Relaxed surfaces of LaO (Fm-3m)

Miller indices refer to the conventional cell with roughly a = 5.1 Å. A slab's termination, or an adsorbate's site, needn't be the most stable one. Unless it was free, the lattice is the bulk crystal's, which may come from another functional.

A (100) slab (6 La and 6 O atoms), relaxed in r2SCAN:
12
Lattice="3.6406 0 0 0 3.6406 0 0 0 28.5116" pbc="T T F"
O 1.82 1.82 7.843
La 0 0 7.896
O 0 0 10.301
La 1.82 1.82 10.429
La 0 0 12.876
O 1.82 1.82 13.098
O 0 0 15.414
La 1.82 1.82 15.636
La 0 0 18.082
O 1.82 1.82 18.211
La 1.82 1.82 20.616
O 0 0 20.668

A (100) slab (12 La and 12 O atoms), relaxed in r2SCAN:
24
Lattice="3.6406 0 0 0 7.2813 0 0 0 33.6603" pbc="T T F"
La 0 1.843 9.487
La 1.82 5.471 10.258
O 0 7.049 10.42
O 0 3.889 10.468
O 1.82 5.482 12.673
La 0 0.045 12.97
La 0 3.639 12.996
O 1.82 1.838 13.15
O 0 0.056 15.484
La 1.82 5.472 15.477
La 1.82 1.842 15.623
O 0 3.622 15.574
La 0 7.259 18.037
O 1.82 5.479 18.086
O 1.82 1.764 18.177
La 0 3.629 18.184
O 0 7.264 20.51
La 1.82 1.775 20.69
La 1.82 5.463 20.664
O 0 3.619 20.988
O 1.82 2.053 23.24
O 1.82 5.212 23.193
La 0 3.631 23.403
La 1.82 7.258 24.173

A (100) slab with La2 beyond the crystal's formula (7 La and 5 O atoms), relaxed in r2SCAN:
12
Lattice="3.6406 0 0 0 3.6406 0 0 0 31.0859" pbc="T T F"
La 0 0 7.942
La 1.82 1.82 10.34
O 0 0 10.431
O 1.82 1.82 12.947
La 0 0 12.96
O 0 0 15.543
La 1.82 1.82 15.543
La 0 0 18.126
O 1.82 1.82 18.139
O 0 0 20.655
La 1.82 1.82 20.746
La 0 0 23.144

A (100) slab with La6 beyond the crystal's formula (14 La and 8 O atoms), relaxed in r2SCAN:
22
Lattice="5.1486 0 0 0 5.1486 0 0 0 31.0859" pbc="T T F"
La 0 0 7.514
La 2.574 2.574 7.907
La 2.574 0 10.288
La 0 2.574 10.288
O 2.574 2.574 10.389
La 2.574 2.574 12.917
La 0 0 12.992
O 2.574 0 12.973
O 0 2.574 12.973
O 0 0 15.543
La 2.574 0 15.543
La 0 2.574 15.543
O 2.574 2.574 15.543
La 0 0 18.094
O 2.574 0 18.113
O 0 2.574 18.113
La 2.574 2.574 18.169
O 2.574 2.574 20.697
La 2.574 0 20.798
La 0 2.574 20.798
La 2.574 2.574 23.179
La 0 0 23.571

A (100) slab with La4 beyond the crystal's formula (8 La and 4 O atoms), relaxed in r2SCAN:
12
Lattice="3.6406 0 0 0 3.6406 0 0 0 33.6603" pbc="T T F"
La 0 0 7.803
La 1.82 1.82 10.318
La 0 0 12.901
O 1.82 1.82 13.067
O 0 0 15.45
La 1.82 1.82 15.587
La 0 0 18.073
O 1.82 1.82 18.21
O 0 0 20.593
La 1.82 1.82 20.759
La 0 0 23.342
La 1.82 1.82 25.857

A (100) slab (3 La and 3 O atoms), relaxed in RPBE:
6
Lattice="3.6803 0 0 0 3.6803 0 0 0 20.8447" pbc="T T F"
O 0 0 7.781
La 1.84 1.84 7.944
La 0 0 10.422
O 1.84 1.84 10.422
La 1.84 1.84 12.901
O 0 0 13.064

A (100) slab with O added as an adsorbate (6 La and 7 O atoms), relaxed in RPBE with the first 8 atoms held:
13
Lattice="3.6803 3.6803 0 -3.6803 3.6803 0 0 0 20.8447" pbc="T T F"
O 0 0 6.531
O 0 3.68 6.531
La -1.84 1.84 6.694
La 1.84 1.84 6.694
La 0 0 9.172
O -1.84 1.84 9.172
O 1.84 1.84 9.172
La 0 3.68 9.172
O -3.422 3.68 11.563
O -0.259 3.68 11.563
La 1.84 1.965 12.012
La 1.84 5.395 12.012
O 1.84 3.68 13.37

A (100) slab (6 La and 6 O atoms), relaxed in RPBE with the first 8 atoms held:
12
Lattice="3.6803 3.6803 0 -3.6803 3.6803 0 0 0 20.8447" pbc="T T F"
O 0 0 6.531
O 0 3.68 6.531
La -1.84 1.84 6.694
La 1.84 1.84 6.694
La 0 0 9.172
O -1.84 1.84 9.172
O 1.84 1.84 9.172
La 0 3.68 9.172
La -1.84 1.84 11.65
La 1.84 1.84 11.65
O 0.001 0 11.798
O -0.001 3.68 11.798

A (100) slab with Cl added as an adsorbate (1 Cl, 6 La and 6 O atoms), relaxed in RPBE with the first 8 atoms held:
13
Lattice="3.6803 3.6803 0 -3.6803 3.6803 0 0 0 20.8447" pbc="T T F"
O 0 0 6.531
O 0 3.68 6.531
La -1.84 1.84 6.694
La 1.84 1.84 6.694
La 0 0 9.172
O -1.84 1.84 9.172
O 1.84 1.84 9.172
La 0 3.68 9.172
O 0.217 3.68 11.65
O 3.463 3.68 11.65
La -1.84 1.866 11.822
La -1.84 5.495 11.822
Cl -1.84 3.68 14.128

A (100) slab with Cl added as an adsorbate (1 Cl, 6 La and 6 O atoms), relaxed in RPBE with the first 8 atoms held:
13
Lattice="3.6803 3.6803 0 -3.6803 3.6803 0 0 0 20.8447" pbc="T T F"
O 0 0 6.531
O 0 3.68 6.531
La -1.84 1.84 6.694
La 1.84 1.84 6.694
La 0 0 9.172
O -1.84 1.84 9.172
O 1.84 1.84 9.172
La 0 3.68 9.172
O -3.601 3.601 11.624
O -0.066 3.746 11.713
La 1.823 1.857 11.797
La -1.836 1.836 11.857
Cl -1.152 1.152 14.373

A (100) slab with N added as an adsorbate (6 La, 1 N and 6 O atoms), relaxed in RPBE with the first 8 atoms held:
13
Lattice="3.6803 3.6803 0 -3.6803 3.6803 0 0 0 20.8447" pbc="T T F"
O 0 0 6.531
O 0 3.68 6.531
La -1.84 1.84 6.694
La 1.84 1.84 6.694
La 0 0 9.172
O -1.84 1.84 9.172
O 1.84 1.84 9.172
La 0 3.68 9.172
O 0.202 3.509 11.531
O 3.479 3.509 11.531
La -1.84 2.17 11.92
La 1.84 2.775 13.165
N 1.84 4.768 13.784

A (100) slab (6 La and 6 O atoms), relaxed in RPBE with the first 8 atoms held:
12
Lattice="3.6803 3.6803 0 -3.6803 3.6803 0 0 0 20.8447" pbc="T T F"
O 0 0 6.531
O 0 3.68 6.531
La -1.84 1.84 6.694
La 1.84 1.84 6.694
La 0 0 9.172
O -1.84 1.84 9.172
O 1.84 1.84 9.172
La 0 3.68 9.172
La -1.84 2.206 11.762
O 0.236 3.404 11.754
O -0.236 7.085 11.754
La 1.84 2.692 13.091
